Relaxed surfaces of SrAl3Si (I4mm)

Miller indices refer to the conventional cell with roughly a = 4.5 Å, c = 10.5 Å. A slab's termination, or an adsorbate's site, needn't be the most stable one. Unless it was free, the lattice is the bulk crystal's, which may come from another functional.

A (001) slab (12 Al, 4 Si and 4 Sr atoms), relaxed in RPBE with the first 11 atoms held:
20
Lattice="4.526 0 0 0 9.0519 0 0 0 26.1494" pbc="T T F"
Sr 0 0 6.612
Si 2.263 2.179 7.622
Si 2.263 6.873 7.622
Al 2.263 4.526 8.916
Al 0 2.302 9.027
Al 0 6.75 9.027
Al 2.263 0 9.147
Al 0 0 10.526
Al 0 4.526 10.526
Sr 2.263 2.263 11.825
Sr 2.263 6.789 11.825
Si 0 0 13.051
Si 0 4.526 13.083
Al 2.263 0 14.448
Al 0 2.279 14.536
Al 0 6.773 14.536
Al 2.263 4.526 14.6
Al 2.263 2.255 16.095
Al 2.263 6.797 16.095
Sr 0 0 17.09

A (001) slab (12 Al, 4 Si and 4 Sr atoms), relaxed in RPBE with the first 11 atoms held:
20
Lattice="4.526 0 0 0 9.0519 0 0 0 26.1494" pbc="T T F"
Sr 0 0 6.546
Al 2.263 2.262 7.532
Al 2.263 6.79 7.532
Al 2.263 4.526 9.033
Al 0 2.286 9.088
Al 0 6.766 9.088
Al 2.263 0 9.169
Si 0 0 10.54
Si 0 4.526 10.54
Sr 2.263 2.263 11.825
Sr 2.263 6.789 11.825
Al 0 0 13.047
Al 0 4.526 13.108
Al 2.263 0 14.466
Al 0 2.284 14.59
Al 0 6.768 14.59
Al 2.263 4.526 14.713
Si 2.263 2.172 15.996
Si 2.263 6.879 15.996
Sr 0 0 17.018

A (001) slab with Cl added as an adsorbate (24 Al, 1 Cl, 8 Si and 8 Sr atoms), relaxed in RPBE with the first 22 atoms held:
41
Lattice="9.0519 0 0 0 9.0519 0 0 0 26.1494" pbc="T T F"
Sr 0 0 6.612
Sr 4.526 0 6.612
Si 2.263 2.179 7.622
Si 6.789 2.179 7.622
Si 2.263 6.873 7.622
Si 6.789 6.873 7.622
Al 2.263 4.526 8.916
Al 6.789 4.526 8.916
Al 0 2.302 9.027
Al 4.526 2.302 9.027
Al 0 6.75 9.027
Al 4.526 6.75 9.027
Al 2.263 0 9.147
Al 6.789 0 9.147
Al 0 0 10.526
Al 4.526 0 10.526
Al 0 4.526 10.526
Al 4.526 4.526 10.526
Sr 2.263 2.263 11.825
Sr 6.789 2.263 11.825
Sr 2.263 6.789 11.825
Sr 6.789 6.789 11.825
Si 4.533 4.514 13.088
Si 9.044 4.514 13.088
Si 0.001 9.037 13.054
Si 4.525 9.037 13.054
Al 6.789 0.011 14.495
Al 2.263 0.174 14.473
Al 4.663 6.794 14.526
Al 8.915 6.794 14.526
Al 4.534 2.254 14.556
Al 9.044 2.254 14.556
Al 2.263 4.423 14.56
Al 6.789 4.519 14.621
Al 2.263 6.824 15.731
Al 2.263 2.309 16.207
Al 6.789 2.266 16.169
Al 6.789 6.781 16.217
Sr 0.001 0.008 17.156
Sr 4.525 0.008 17.156
Cl 2.263 7.216 18.112

A (001) slab with Cl added as an adsorbate (24 Al, 1 Cl, 8 Si and 8 Sr atoms), relaxed in RPBE with the first 22 atoms held:
41
Lattice="9.0519 0 0 0 9.0519 0 0 0 26.1494" pbc="T T F"
Sr 0 0 6.546
Sr 4.526 0 6.546
Al 2.263 2.262 7.532
Al 6.789 2.262 7.532
Al 2.263 6.79 7.532
Al 6.789 6.79 7.532
Al 2.263 4.526 9.033
Al 6.789 4.526 9.033
Al 0 2.286 9.088
Al 4.526 2.286 9.088
Al 0 6.766 9.088
Al 4.526 6.766 9.088
Al 2.263 0 9.169
Al 6.789 0 9.169
Si 0 0 10.54
Si 4.526 0 10.54
Si 0 4.526 10.54
Si 4.526 4.526 10.54
Sr 2.263 2.263 11.825
Sr 6.789 2.263 11.825
Sr 2.263 6.789 11.825
Sr 6.789 6.789 11.825
Al 0 0 13.031
Al 4.526 0 13.027
Al 0 4.526 13.117
Al 4.526 4.526 13.091
Al 2.261 0 14.488
Al 6.791 0 14.488
Al 0 2.25 14.62
Al 4.526 2.262 14.583
Al 0 6.802 14.62
Al 4.526 6.79 14.583
Al 2.274 4.526 14.709
Al 6.778 4.526 14.709
Si 2.286 2.173 15.979
Si 6.766 2.173 15.979
Si 2.286 6.879 15.979
Si 6.766 6.879 15.979
Sr 4.526 0 17.214
Sr 0 0 17.414
Cl 0 0 20.036

A (001) slab (24 Al, 8 Si and 8 Sr atoms), relaxed in RPBE with the first 22 atoms held:
40
Lattice="9.0519 0 0 0 9.0519 0 0 0 26.1494" pbc="T T F"
Sr 0 0 6.612
Sr 4.526 0 6.612
Si 2.263 2.179 7.622
Si 6.789 2.179 7.622
Si 2.263 6.873 7.622
Si 6.789 6.873 7.622
Al 2.263 4.526 8.916
Al 6.789 4.526 8.916
Al 0 2.302 9.027
Al 4.526 2.302 9.027
Al 0 6.75 9.027
Al 4.526 6.75 9.027
Al 2.263 0 9.147
Al 6.789 0 9.147
Al 0 0 10.526
Al 4.526 0 10.526
Al 0 4.526 10.526
Al 4.526 4.526 10.526
Sr 2.263 2.263 11.825
Sr 6.789 2.263 11.825
Sr 2.263 6.789 11.825
Sr 6.789 6.789 11.825
Si 0 9.041 13.041
Si 4.526 9.041 13.041
Si 0 4.517 13.086
Si 4.526 4.517 13.086
Al 2.263 0.019 14.47
Al 6.789 0.006 14.469
Al 0.003 2.255 14.546
Al 4.523 2.255 14.546
Al 2.263 4.537 14.61
Al 6.789 4.532 14.608
Al 0 6.785 14.55
Al 4.526 6.785 14.55
Al 2.263 2.268 16.139
Al 6.789 2.262 16.133
Al 2.263 6.809 16.138
Al 6.789 6.804 16.137
Sr -0.001 0.006 17.151
Sr 4.527 0.006 17.151
